Relaxed surfaces of CsN21Ti24O6 (Cm)

Miller indices refer to the conventional cell with roughly a = 5.2 Å, b = 9.0 Å, c = 24.4 Å, beta = 94.1°. A slab's termination, or an adsorbate's site, needn't be the most stable one. Unless it was free, the lattice is the bulk crystal's, which may come from another functional.

A (136) slab (5 Cs, 105 N, 30 O and 120 Ti atoms), relaxed in r2SCAN with the first 59 atoms held:
260
Lattice="8.9681 0 0 1.5009 29.3043 0 0 0 25.7103" pbc="T T F"
Cs 4.487 8.604 11.059
O 1.497 11.721 11.083
O 4.485 11.722 11.081
O 7.472 11.72 11.084
O 1.492 4.549 12.481
O 4.487 4.543 12.49
O 7.482 4.548 12.481
Ti 2.98 3.233 12.63
Ti 5.993 3.234 12.631
Ti 8.971 3.221 12.648
Ti 2.984 0.242 12.707
Ti 5.987 0.241 12.705
Ti 8.97 0.247 12.697
N 1.496 1.746 12.676
N 4.487 1.744 12.674
N 7.475 1.746 12.677
N 2.996 28.042 12.728
N 5.986 28.042 12.728
N 8.975 28.042 12.727
Ti 1.499 23.566 12.826
Ti 4.492 23.563 12.832
Ti 7.478 23.564 12.829
N 2.994 25.056 12.795
N 5.984 25.055 12.796
N 8.975 25.058 12.795
Ti 4.49 26.542 12.756
Ti 7.48 26.541 12.757
Ti 1.501 26.554 12.766
Ti 1.5 17.574 12.95
N 2.994 19.067 12.917
N 5.982 19.068 12.916
N 8.972 19.066 12.918
Ti 1.498 20.559 12.886
Ti 4.49 20.558 12.881
Ti 7.476 20.561 12.884
N 2.995 22.062 12.857
N 5.983 22.061 12.856
N 8.973 22.062 12.856
N 2.982 13.076 13.032
N 5.989 13.078 13.033
N 8.969 13.068 13.045
Ti 1.507 14.571 13.017
Ti 4.483 14.584 12.998
Ti 7.467 14.573 13.014
N 2.992 16.084 12.986
N 5.981 16.084 12.986
N 8.97 16.078 12.982
Ti 4.487 17.579 12.956
Ti 7.476 17.58 12.954
Ti 1.496 11.564 13.056
Ti 4.483 11.641 13.112
Ti 7.477 11.562 13.059
Cs 8.971 7.156 13.205
O 2.987 10.271 13.229
O 5.981 10.272 13.229
O 8.969 10.273 13.227
O 2.998 3.1 14.626
O 5.975 3.101 14.627
O 8.971 3.095 14.636
O 1.485 7.065 7.942
O 7.487 7.066 7.943
O 4.486 7.064 7.975
N 1.494 4.461 8.328
N 4.486 4.461 8.325
N 7.479 4.461 8.328
N 1.498 1.539 8.368
N 4.486 1.539 8.369
N 7.473 1.539 8.368
Ti 2.985 6.014 8.353
Ti 5.986 6.014 8.353
Ti 8.969 5.985 8.367
N 2.996 27.908 8.449
N 8.974 27.909 8.449
Ti 2.991 2.996 8.515
Ti 5.981 2.996 8.514
Ti 8.97 2.986 8.513
N 2.995 24.936 8.51
N 5.984 24.936 8.508
N 8.975 24.937 8.508
N 5.986 27.91 8.45
Ti 2.989 0.075 8.588
Ti 5.981 0.075 8.587
Ti 8.97 0.076 8.588
N 2.993 19.012 8.638
N 5.983 19.011 8.637
N 8.972 19.013 8.64
N 2.994 21.985 8.571
N 5.983 21.985 8.57
N 8.973 21.984 8.571
N 2.993 16.058 8.686
N 5.981 16.058 8.687
N 8.971 16.058 8.682
Ti 1.5 23.465 8.708
Ti 4.49 23.462 8.708
Ti 7.479 23.464 8.708
Ti 1.501 26.437 8.65
Ti 4.49 26.435 8.65
Ti 7.481 26.434 8.65
Cs 8.97 9.977 8.804
Ti 1.5 17.538 8.843
Ti 4.487 17.541 8.843
Ti 7.475 17.539 8.842
Ti 1.5 20.494 8.774
Ti 4.489 20.491 8.774
Ti 7.477 20.495 8.775
O 2.986 13.286 8.903
O 5.986 13.287 8.904
O 8.971 13.263 8.893
Ti 1.491 14.629 8.938
Ti 4.486 14.634 8.935
Ti 7.482 14.628 8.938
O 2.991 5.974 10.21
O 5.981 5.974 10.21
O 8.97 5.967 10.227
N 2.992 3.14 10.528
N 5.979 3.14 10.528
N 8.97 3.141 10.526
Ti 1.506 4.563 10.467
Ti 4.486 4.562 10.475
Ti 7.466 4.562 10.466
N 2.992 0.154 10.578
N 5.979 0.153 10.577
N 8.97 0.153 10.577
Ti 1.499 1.681 10.554
Ti 4.486 1.686 10.553
Ti 7.473 1.681 10.554
Ti 2.999 27.943 10.628
Ti 5.984 27.944 10.629
Ti 8.974 27.944 10.628
Ti 2.993 22.001 10.746
Ti 5.983 22.002 10.745
Ti 8.974 22.003 10.746
N 1.501 23.51 10.704
N 4.49 23.509 10.705
N 7.478 23.509 10.705
Ti 2.996 25.018 10.679
Ti 5.984 25.02 10.679
Ti 8.974 25.016 10.679
N 1.501 26.486 10.661
N 4.49 26.485 10.659
N 7.481 26.486 10.659
N 1.498 17.565 10.838
N 4.487 17.557 10.837
N 7.477 17.566 10.839
Ti 2.995 19.07 10.811
Ti 5.981 19.067 10.81
Ti 8.972 19.065 10.811
N 1.497 20.532 10.782
N 4.489 20.534 10.781
N 7.479 20.533 10.781
Ti 2.988 13.012 10.853
Ti 5.985 13.013 10.854
Ti 8.969 13.098 10.902
N 1.511 14.544 10.921
N 4.486 14.537 10.91
N 7.462 14.544 10.921
Ti 2.981 16.049 10.877
Ti 5.994 16.048 10.878
Ti 8.969 16.05 10.877
N 2.991 0.274 14.795
N 5.98 0.274 14.794
N 8.97 0.274 14.791
Ti 1.512 1.763 14.826
Ti 4.487 1.765 14.84
Ti 7.459 1.761 14.825
Ti 3 28.076 14.837
Ti 5.986 28.086 14.836
Ti 8.971 28.076 14.837
N 1.5 23.59 14.93
N 4.49 23.591 14.932
N 7.479 23.591 14.932
Ti 2.995 25.054 14.901
Ti 5.984 25.058 14.904
Ti 8.974 25.054 14.902
N 1.501 26.561 14.876
N 4.492 26.562 14.876
N 7.479 26.562 14.876
Ti 2.992 19.105 15.034
Ti 5.984 19.106 15.034
Ti 8.973 19.105 15.035
N 1.499 20.615 15.009
N 4.488 20.614 15.008
N 7.478 20.614 15.008
Ti 2.994 22.122 14.967
Ti 5.983 22.122 14.968
Ti 8.973 22.122 14.967
N 1.497 14.664 15.136
N 4.486 14.664 15.133
N 7.476 14.665 15.136
Ti 2.993 16.179 15.085
Ti 5.981 16.177 15.083
Ti 8.971 16.179 15.083
N 1.498 17.637 15.053
N 4.488 17.638 15.054
N 7.476 17.637 15.054
Ti 2.99 10.242 15.23
Ti 5.982 10.242 15.229
N 1.503 11.677 15.18
N 4.486 11.676 15.193
N 7.468 11.676 15.18
Ti 2.985 13.135 15.162
Ti 5.987 13.135 15.161
Ti 8.969 13.133 15.157
Ti 8.969 10.28 15.268
Cs 4.481 5.695 15.411
O 1.496 8.841 15.487
O 4.485 8.849 15.51
O 7.476 8.841 15.487
Ti 2.988 0.198 16.777
Ti 5.983 0.199 16.777
Ti 8.969 0.183 16.771
O 4.485 1.537 16.816
O 1.479 1.565 16.828
O 7.492 1.564 16.829
Ti 1.5 23.633 16.938
Ti 4.49 23.632 16.939
Ti 7.479 23.63 16.938
Ti 1.502 26.586 16.869
Ti 4.488 26.586 16.871
Ti 7.481 26.586 16.871
Ti 1.498 20.659 17.004
Ti 4.49 20.66 17.005
Ti 7.478 20.66 17.004
N 2.997 28.069 17.03
N 5.986 28.07 17.025
N 8.974 28.069 17.03
Ti 1.498 14.739 17.125
Ti 4.486 14.744 17.124
Ti 7.475 14.74 17.125
Ti 1.498 17.687 17.063
Ti 4.487 17.687 17.062
Ti 7.477 17.689 17.063
N 2.994 22.139 17.14
N 5.983 22.139 17.143
N 8.974 22.139 17.142
N 2.996 25.113 17.076
N 5.985 25.115 17.076
N 8.973 25.114 17.074
Ti 1.497 11.818 17.201
Ti 4.486 11.832 17.194
Ti 7.475 11.817 17.201
N 2.993 19.187 17.204
N 5.982 19.187 17.205
N 8.972 19.186 17.206
Cs 8.97 4.373 17.333
Ti 1.495 8.793 17.341
Ti 7.475 8.792 17.341
N 2.992 13.278 17.346
N 5.981 13.278 17.346
N 8.97 13.274 17.344
N 2.992 16.213 17.264
N 5.983 16.213 17.262
N 8.971 16.211 17.263
Ti 4.485 8.846 17.371
N 8.971 10.337 17.397
N 2.988 10.356 17.382
N 5.984 10.356 17.382
O 8.97 7.714 17.741
O 2.997 7.753 17.761
O 5.974 7.753 17.762

A (136) slab (5 Cs, 105 N, 30 O and 120 Ti atoms), relaxed in r2SCAN with the first 104 atoms held:
260
Lattice="8.9681 0 0 1.5009 29.3043 0 0 0 27.1321" pbc="T T F"
O 1.492 4.549 11.758
O 4.487 4.543 11.767
O 7.482 4.548 11.757
N 4.487 1.744 11.95
Ti 2.98 3.233 11.906
Ti 5.993 3.234 11.907
Ti 8.971 3.221 11.924
Ti 2.984 0.242 11.983
Ti 5.987 0.241 11.982
Ti 8.97 0.247 11.973
N 1.496 1.746 11.952
N 7.475 1.746 11.953
Ti 4.49 26.542 12.032
Ti 7.48 26.541 12.033
Ti 1.501 26.554 12.042
N 2.996 28.042 12.004
N 5.986 28.042 12.005
N 8.975 28.042 12.004
N 2.995 22.062 12.133
N 5.983 22.061 12.133
N 8.973 22.062 12.132
Ti 1.499 23.566 12.102
Ti 4.492 23.563 12.108
Ti 7.478 23.564 12.105
N 2.994 25.056 12.071
N 5.984 25.055 12.072
N 8.975 25.058 12.072
Ti 1.5 17.574 12.226
Ti 4.487 17.579 12.232
Ti 7.476 17.58 12.23
N 2.994 19.067 12.193
N 5.982 19.068 12.193
N 8.972 19.066 12.195
Ti 1.498 20.559 12.162
Ti 4.49 20.558 12.158
Ti 7.476 20.561 12.16
Ti 1.496 11.564 12.332
Ti 7.477 11.562 12.335
N 2.982 13.076 12.309
N 5.989 13.078 12.31
N 8.969 13.068 12.321
Ti 1.507 14.571 12.294
Ti 4.483 14.584 12.275
Ti 7.467 14.573 12.29
N 2.992 16.084 12.263
N 5.981 16.084 12.262
N 8.97 16.078 12.259
Ti 4.483 11.641 12.388
Cs 8.971 7.156 12.481
O 2.987 10.271 12.506
O 5.981 10.272 12.505
O 8.969 10.273 12.503
O 2.998 3.1 13.903
O 5.975 3.101 13.903
O 8.971 3.095 13.912
N 2.991 0.297 14.099
N 5.98 0.298 14.098
N 8.971 0.295 14.095
Ti 1.509 1.785 14.053
Ti 4.487 1.773 14.069
Ti 7.464 1.785 14.052
N 4.491 26.594 14.149
N 7.48 26.593 14.15
Ti 3.004 28.097 14.127
Ti 5.987 28.103 14.118
Ti 8.969 28.097 14.128
Ti 5.983 22.118 14.248
N 1.5 23.607 14.218
N 4.491 23.609 14.217
N 7.478 23.608 14.216
Ti 2.996 25.092 14.179
Ti 5.984 25.106 14.187
Ti 8.974 25.093 14.178
N 1.502 26.593 14.15
N 1.497 17.619 14.338
N 4.488 17.618 14.34
N 7.477 17.619 14.339
Ti 2.991 19.112 14.305
Ti 5.982 19.111 14.308
Ti 8.974 19.11 14.303
N 1.499 20.613 14.278
N 4.489 20.614 14.278
N 7.478 20.613 14.278
Ti 2.994 22.115 14.251
Ti 8.976 22.114 14.253
Ti 2.983 13.125 14.436
Ti 5.991 13.122 14.439
Ti 8.967 13.135 14.42
N 1.497 14.636 14.408
N 4.486 14.629 14.404
N 7.476 14.635 14.408
Ti 2.991 16.132 14.376
Ti 5.983 16.125 14.371
Ti 8.971 16.131 14.377
Ti 2.992 10.113 14.48
Ti 5.98 10.115 14.478
Ti 8.967 10.192 14.534
N 1.504 11.629 14.455
N 4.485 11.619 14.466
N 7.466 11.627 14.454
Cs 4.487 5.707 14.626
O 4.485 8.825 14.648
O 1.497 8.824 14.65
O 7.471 8.823 14.651
Cs 8.968 9.422 9.364
O 2.996 5.742 9.485
O 5.978 5.742 9.485
O 8.97 5.791 9.568
N 2.988 0.155 9.798
N 5.983 0.155 9.797
N 8.97 0.156 9.797
N 2.993 3.113 9.778
N 5.979 3.113 9.779
N 8.97 3.13 9.772
Ti 4.487 4.582 9.849
Ti 1.504 4.65 9.851
Ti 7.469 4.65 9.851
N 1.5 23.506 9.931
N 4.49 23.505 9.934
N 7.478 23.505 9.935
N 1.501 26.496 9.87
N 4.489 26.494 9.867
N 7.481 26.494 9.867
Ti 1.501 1.628 9.954
Ti 4.486 1.61 9.957
Ti 7.471 1.628 9.955
N 1.499 20.531 9.994
N 4.489 20.531 9.994
N 7.477 20.533 9.995
Ti 2.999 27.981 10.005
Ti 5.986 27.986 10.009
Ti 8.972 27.982 10.005
N 1.5 14.579 10.1
N 4.486 14.572 10.094
N 7.473 14.578 10.098
N 1.499 17.546 10.055
N 4.487 17.545 10.059
N 7.476 17.547 10.055
Ti 2.993 22.024 10.133
Ti 5.982 22.023 10.132
Ti 8.976 22.021 10.132
Ti 2.995 25.005 10.071
Ti 5.984 25.01 10.07
Ti 8.975 25.006 10.071
Ti 2.992 19.036 10.196
Ti 5.983 19.031 10.195
Ti 8.972 19.031 10.196
O 1.481 11.774 10.281
O 4.486 11.79 10.308
O 7.489 11.773 10.282
Ti 3.001 13.131 10.343
Ti 5.972 13.132 10.344
Ti 2.989 16.067 10.258
Ti 5.986 16.066 10.26
Ti 8.969 16.077 10.261
Ti 8.969 13.179 10.356
Cs 4.486 8.267 10.734
O 1.492 1.611 16.064
O 4.486 1.59 16.055
O 7.479 1.611 16.064
N 3.012 28.117 16.22
N 5.986 28.118 16.228
N 8.96 28.117 16.22
Ti 8.969 0.268 16.254
Ti 2.973 0.353 16.288
Ti 5.998 0.354 16.29
Ti 1.5 23.617 16.325
Ti 4.494 23.606 16.321
Ti 7.475 23.604 16.321
N 2.995 25.101 16.293
N 5.985 25.11 16.295
N 8.975 25.101 16.293
Ti 1.501 26.615 16.255
Ti 4.474 26.604 16.258
Ti 7.496 26.605 16.258
N 2.995 19.165 16.427
N 5.982 19.164 16.427
N 8.971 19.164 16.426
Ti 1.497 20.662 16.388
Ti 4.489 20.667 16.389
Ti 7.479 20.667 16.388
N 2.992 22.139 16.356
N 5.984 22.136 16.354
N 8.976 22.14 16.356
Ti 1.498 14.731 16.504
Ti 4.488 14.735 16.507
Ti 7.474 14.733 16.506
N 2.991 16.192 16.475
N 5.983 16.193 16.473
N 8.972 16.191 16.476
Ti 1.499 17.663 16.454
Ti 4.488 17.657 16.452
Ti 7.476 17.66 16.453
N 2.985 10.234 16.608
N 5.986 10.234 16.608
N 8.969 10.23 16.62
Ti 1.5 11.695 16.573
Ti 4.484 11.699 16.564
Ti 7.472 11.696 16.572
N 2.991 13.223 16.554
N 5.981 13.222 16.554
N 8.97 13.223 16.551
Ti 1.499 8.793 16.655
Ti 4.485 8.831 16.701
Ti 7.472 8.791 16.657
O 2.998 7.412 16.951
O 5.972 7.412 16.951
O 8.969 7.419 16.96
Cs 8.972 3.789 17.763
O 2.991 0.058 18.227
O 5.979 0.059 18.226
O 8.969 0.074 18.236
Ti 2.991 28.029 18.201
Ti 5.986 28.024 18.202
Ti 8.98 28.028 18.201
Ti 2.997 25.122 18.293
Ti 5.985 25.123 18.292
Ti 8.972 25.123 18.293
Ti 2.993 19.212 18.425
Ti 5.982 19.213 18.425
Ti 8.973 19.211 18.425
Ti 2.995 22.173 18.36
Ti 5.983 22.177 18.361
Ti 8.973 22.173 18.361
Ti 2.99 13.308 18.543
Ti 5.983 13.307 18.543
Ti 8.97 13.309 18.542
Ti 2.992 16.244 18.483
Ti 5.982 16.242 18.483
Ti 8.971 16.242 18.483
N 1.5 23.651 18.496
N 4.488 23.653 18.496
N 7.48 23.653 18.497
N 1.501 26.599 18.453
N 4.492 26.603 18.45
N 7.478 26.603 18.451
Ti 2.99 10.392 18.621
Ti 5.981 10.393 18.621
Ti 8.97 10.404 18.616
N 1.498 17.739 18.626
N 4.488 17.739 18.624
N 7.477 17.74 18.624
N 1.499 20.689 18.564
N 4.489 20.688 18.565
N 7.478 20.687 18.564
N 1.498 14.774 18.684
N 4.486 14.772 18.686
N 7.476 14.774 18.686
Ti 2.985 7.37 18.809
Ti 5.985 7.371 18.809
Ti 8.969 7.425 18.814
N 1.5 8.942 18.81
N 4.486 8.95 18.807
N 7.471 8.942 18.81
N 1.496 11.846 18.761
N 4.486 11.843 18.755
N 7.476 11.846 18.761
O 1.481 6.353 19.237
O 7.49 6.354 19.238
O 4.485 6.4 19.305
